Relaxed structures from a DFT study of an N dangling bond (backed by three Ga) near the interface of Al2O3 on Al0.25Ga0.75N(0001)

They can include metastable forms and reference structures, such as a clean host or a free molecule. Learned potentials proposed many of the starting structures, and made any amorphous part.

A reaction's end (Al71Ga56H5N75O79, charge +1), relaxed in HSE06:
286
Lattice="11.4785 0 0 -0.4415 11.47 0 -0.3357 -0.4538 23.5157" pbc="T T T"
N 5.587 3.177 0.035
N 3.507 0.886 0.052
N 2.548 3.98 0.107
N 10.971 4.779 0.144
N 7.864 5.488 0.083
N 0.37 1.666 0.246
N 8.748 2.393 0.179
N 4.722 6.295 0.198
N 6.935 8.6 0.18
N 0.812 10.03 0.153
N 6.551 0.165 0.329
N 1.748 7.063 0.3
N 3.965 9.335 0.257
N 9.131 10.916 0.339
N 10.049 7.823 0.354
Ga 7.371 3.715 0.708
Al 5.193 1.455 0.754
Ga 2.188 2.176 0.761
Ga 10.494 2.993 0.793
Ga 4.329 4.471 0.772
Ga 1.244 5.237 0.828
Ga 9.585 5.984 0.841
Ga 6.553 6.767 0.782
Ga 2.579 10.608 0.802
Ga 10.969 11.319 0.848
Al 8.301 0.712 0.903
Al 3.499 7.572 0.856
Ga 0.357 8.305 0.919
Ga 8.677 9.087 0.914
Al 5.682 9.836 0.875
N 5.176 1.393 2.683
N 2.158 2.165 2.721
N 10.52 2.964 2.734
N 7.398 3.72 2.695
N 4.319 4.487 2.724
N 6.526 6.796 2.734
N 3.402 7.557 2.74
N 2.558 10.664 2.745
N 8.246 0.677 2.774
N 1.248 5.291 2.772
N 9.615 6.002 2.785
N 0.394 8.287 2.839
N 8.728 9.084 2.826
N 5.664 9.887 2.755
N 10.952 11.361 2.78
Ga 5.64 3.193 3.335
Al 6.506 0.179 3.352
Al 3.448 0.928 3.357
Ga 0.368 1.69 3.379
Ga 8.735 2.471 3.372
Ga 2.557 3.97 3.366
Ga 10.955 4.74 3.405
Ga 7.829 5.499 3.371
Ga 4.757 6.281 3.36
Al 1.691 7.032 3.4
Ga 10.063 7.796 3.41
Ga 6.955 8.573 3.417
Ga 3.875 9.358 3.366
Ga 0.813 10.104 3.421
Ga 9.164 10.881 3.414
N 6.517 0.176 5.247
N 3.403 0.894 5.266
N 0.311 1.719 5.328
N 8.777 2.475 5.324
N 5.641 3.214 5.285
N 2.544 3.973 5.31
N 7.804 5.541 5.319
N 4.792 6.311 5.314
N 1.667 7.027 5.291
N 3.839 9.38 5.309
N 10.925 4.704 5.357
N 10.029 7.833 5.351
N 6.984 8.557 5.362
N 0.825 10.121 5.358
N 9.168 10.834 5.358
Ga 8.281 0.678 5.931
Ga 5.175 1.428 5.908
Ga 7.409 3.732 5.928
Ga 4.318 4.506 5.903
Ga 9.597 6.022 5.933
Al 6.524 6.803 5.921
Ga 3.429 7.577 5.93
Ga 0.345 8.319 5.947
Al 8.728 9.081 5.943
Ga 5.63 9.865 5.922
Al 2.551 10.627 5.932
Ga 11.387 -0.086 5.97
Ga 2.095 2.189 5.958
Al 10.499 2.954 5.958
Ga 1.221 5.248 5.966
N 4.261 4.498 7.841
N 6.52 6.807 7.807
N 8.741 9.096 7.834
N 2.564 10.606 7.827
N -0.063 -0.052 7.922
N 8.275 0.706 7.884
N 5.155 1.449 7.855
N 2.052 2.228 7.932
N 10.486 2.904 7.865
N 7.425 3.704 7.878
N 1.241 5.225 7.937
N 9.605 6.012 7.87
N 3.426 7.62 7.881
N 0.341 8.312 7.891
N 5.577 9.876 7.864
Ga 5.616 3.238 8.447
Ga 4.748 6.297 8.43
Ga 6.949 8.619 8.444
Ga 6.492 0.191 8.5
Ga 3.393 0.919 8.505
Al 0.32 1.689 8.54
Al 8.733 2.449 8.461
Al 2.563 3.973 8.485
Ga 10.892 4.72 8.505
Ga 7.829 5.526 8.476
Ga 1.67 7.052 8.515
Ga 10.048 7.793 8.507
Al 3.85 9.378 8.473
Ga 0.805 10.093 8.529
Ga 9.185 10.886 8.49
N 8.748 2.471 10.343
N 5.583 3.277 10.385
N 2.634 3.987 10.397
N 7.79 5.545 10.425
N 4.75 6.278 10.353
N 6.918 8.703 10.379
N 3.841 9.416 10.37
N 9.201 10.886 10.429
N 6.447 0.207 10.456
N 3.365 0.891 10.472
N 0.288 1.687 10.491
N 10.847 4.704 10.471
N 1.676 7.027 10.49
N 10.046 7.766 10.453
N 0.845 10.046 10.487
Ga 7.384 3.724 10.918
Ga 1.205 5.199 10.887
Ga 8.267 0.682 11.05
Ga 5.119 1.514 11.022
Ga 2.081 2.223 11.03
Al 10.429 2.936 11.021
Al 4.362 4.562 11.002
Ga 6.484 6.876 10.966
Ga 3.476 7.603 10.972
Ga 8.73 9.114 10.983
Al 5.576 9.918 10.994
Ga 0.325 8.265 11.141
Al 2.54 10.605 11.103
Ga -0.075 -0.188 11.152
Ga 9.516 6.024 11.175
H 8.298 0.664 12.583
O 1.066 4.964 12.718
O 6.551 7.371 12.733
O 5.296 9.944 12.736
O 4.746 2.01 12.85
O 10.373 2.983 12.849
O 7.308 3.398 12.756
O 4.692 4.751 12.786
O 3.846 7.508 12.781
O 9.029 8.976 12.807
O -0.261 10.678 12.939
O 2.559 10.812 12.902
O 1.903 2.407 12.956
O 8.955 6.148 13.011
O 0.208 7.874 13.036
Al 8.109 7.685 13.549
Al 5.673 3.384 13.643
Al 0.525 3.466 13.573
Al 8.731 2.907 13.747
Al 5.285 8.333 13.696
Al 3.979 6.069 13.791
Al 0.806 6.366 13.765
Al 4.128 10.777 13.845
Al 10.537 9.201 13.91
Al 3.333 2.127 13.975
Al 1.089 11.156 14.145
O 8.618 1.311 14.555
O 2.389 6.13 14.623
O -0.425 5.538 14.667
O 0.339 0.893 14.837
Al 9.286 5.768 14.791
O 6.927 8.589 14.763
O 5.507 0.433 14.851
O 4.142 3.447 14.903
O 5.066 6.807 14.931
O 4.226 9.348 14.875
O 3.072 0.678 15.002
O 9.499 7.666 15.009
Al 10.099 0.482 15.141
O 6.685 2.949 15.102
O 9.016 4.008 15.055
O 0.696 9.657 15.104
O 9.45 10.229 15.073
O 0.781 3.446 15.307
Al 7.019 1.116 15.433
O 7.496 5.884 15.581
Al 7.996 9.57 15.818
Al 6.474 7.272 16.012
Al 7.496 4.163 16.2
Al 0.46 1.994 16.336
Al -0.148 4.822 16.31
Al 4.485 0.779 16.39
Al 2.376 6.311 16.39
O 7.274 11.046 16.397
O 10.244 1.359 16.641
Al 4.352 3.815 16.634
Al 4.017 9.042 16.555
O 2.541 8.06 16.659
Al 0.96 8.957 16.682
O 9.723 5.755 16.878
O 0.764 6.183 16.906
Al 9.577 7.527 16.928
O 7.943 8.25 17.022
O 6.155 1.357 17.053
O 5.29 7.968 17.241
O 3.846 2.251 17.302
O 5.927 4.405 17.27
O 3.268 5.094 17.309
O 10.777 8.807 17.305
O 3.933 10.674 17.337
O 1.443 1.171 17.487
O -0.19 3.446 17.504
O 8.5 3.713 17.677
Al 7.19 0.319 17.926
Al 9.641 2.398 17.907
O 1.549 9.687 18.256
Al 1.586 -0.102 18.548
O 8.548 1.099 18.645
Al 9.087 5.25 18.564
O 9.742 7.197 18.924
Al 3.459 2.281 19.04
Al 5.077 7.598 18.962
Al 10.338 9.18 19.015
Al 5.936 4.57 19.076
O 5.93 10.723 19.092
O 2.145 3.534 19.22
Al 2.929 5.225 19.23
Al 4.087 10.57 19.222
Al 0.293 3.41 19.293
O 4.665 5.922 19.317
O 3.738 8.744 19.288
O 8.797 10.075 19.259
O -0.442 10.98 19.328
O 3.173 0.467 19.423
O 10.642 2.054 19.411
O 1.692 6.558 19.388
O 10.659 4.87 19.467
Al 1.952 8.356 19.54
Al 9.913 0.413 19.569
O 4.919 3.18 19.629
O 7.561 5.138 19.6
Al -0.182 6.576 19.712
Al 7.177 9.622 19.695
O 6.516 8.045 19.801
O 0.159 8.432 20.011
H 0.829 -0.082 20.696
O 0.555 3.548 21.196
O 3.074 5.018 21.159
O 3.931 10.579 21.17
O 9.376 0.543 21.305
O 6.766 1.975 21.269
O 3.396 2.17 21.336
O 1.44 -0.339 21.422
O 2.07 8.611 21.365
Al 5.314 2.869 21.508
O 8.965 3.764 21.486
O 5.827 4.697 21.457
Al 7.618 5.051 21.546
O 10.821 6.275 21.476
O 7.276 9.691 21.474
Al 3.152 0.383 21.641
O 8.019 6.847 21.619
O 4.836 7.577 21.585
Al 2.242 3.555 21.742
O 10.043 9.166 21.669
Al 8.381 2.034 21.808
Al 10.613 4.457 21.76
Al 4.483 5.821 21.847
Al 6.643 8.014 21.75
Al 0.46 9.372 21.768
Al 3.693 8.941 21.913
Al 9.623 7.432 22.049
Al 8.779 10.401 22.037
H 0.017 1.188 22.745
H 6.258 -0.293 22.822
H 1.364 6.627 22.799
